Relaxed point defects in Hf2GeAs (P63/mmc)

Each is one defect in a periodic cell, named by the atoms that it adds and removes. Nearby atoms may have rearranged, and its site needn't be the most stable one. Unless it was free, the lattice is the bulk crystal's, which may come from another functional.

One interstitial O atom (As14Ge14Hf28O), relaxed in r2SCAN with the lattice free:
57
Lattice="7.6484 6.6237 0 1.9121 -9.9356 0 0 0 -12.8118" pbc="T T T"
As 3.855 -6.607 -12.72
As 7.618 0.015 -12.72
As 7.65 6.586 -12.72
Hf 1.913 -7.73 -11.226
Hf 7.628 -4.452 -11.223
Hf 3.825 -4.388 -11.223
Hf 1.939 -1.121 -11.223
Hf 5.71 -1.121 -11.223
Hf 3.864 2.205 -11.223
Hf 7.63 2.241 -11.223
Ge 1.9 -5.518 -9.604
Ge 5.73 -5.525 -9.583
Ge 3.825 -2.21 -9.579
Ge 7.652 -2.223 -9.604
Ge 1.922 1.111 -9.604
Ge 5.743 1.098 -9.583
Ge 7.649 4.421 -9.583
Hf 3.791 -4.438 -7.959
Hf 1.912 -1.066 -7.959
Hf 5.771 -1.125 -7.959
Hf 1.913 -7.73 -7.948
Hf 7.644 -4.414 -7.947
Hf 3.824 2.2 -7.947
Hf 7.654 2.208 -7.947
As 3.824 -6.629 -6.392
As 5.675 -3.354 -6.444
As 9.558 -3.312 -6.392
As 1.908 -3.24 -6.444
As 3.89 -0.035 -6.444
As 7.652 -0.001 -6.392
As 5.737 3.31 -6.388
Hf 1.903 -5.365 -4.905
Hf 7.518 -2.296 -4.905
Hf 2.053 1.032 -4.905
Hf 5.725 -5.518 -4.829
Hf 3.825 -2.21 -4.83
Hf 5.739 1.09 -4.829
Hf 7.658 4.422 -4.829
Ge 1.913 -7.73 -3.718
Ge 3.809 -4.419 -3.179
Ge 7.639 -4.416 -3.181
Ge 1.92 -1.092 -3.179
Ge 5.745 -1.119 -3.179
Ge 3.828 2.196 -3.181
Ge 7.655 2.214 -3.181
O 1.913 -7.73 -1.816
Hf 1.906 -5.585 -1.587
Hf 7.707 -2.184 -1.587
Hf 1.861 1.139 -1.587
Hf 5.702 -5.546 -1.535
Hf 3.825 -2.21 -1.532
Hf 5.775 1.084 -1.535
Hf 7.645 4.456 -1.535
As 1.906 -3.34 -0.006
As 5.763 -3.306 -0.006
As 3.805 0.016 -0.006
As 5.737 3.31 -0.008
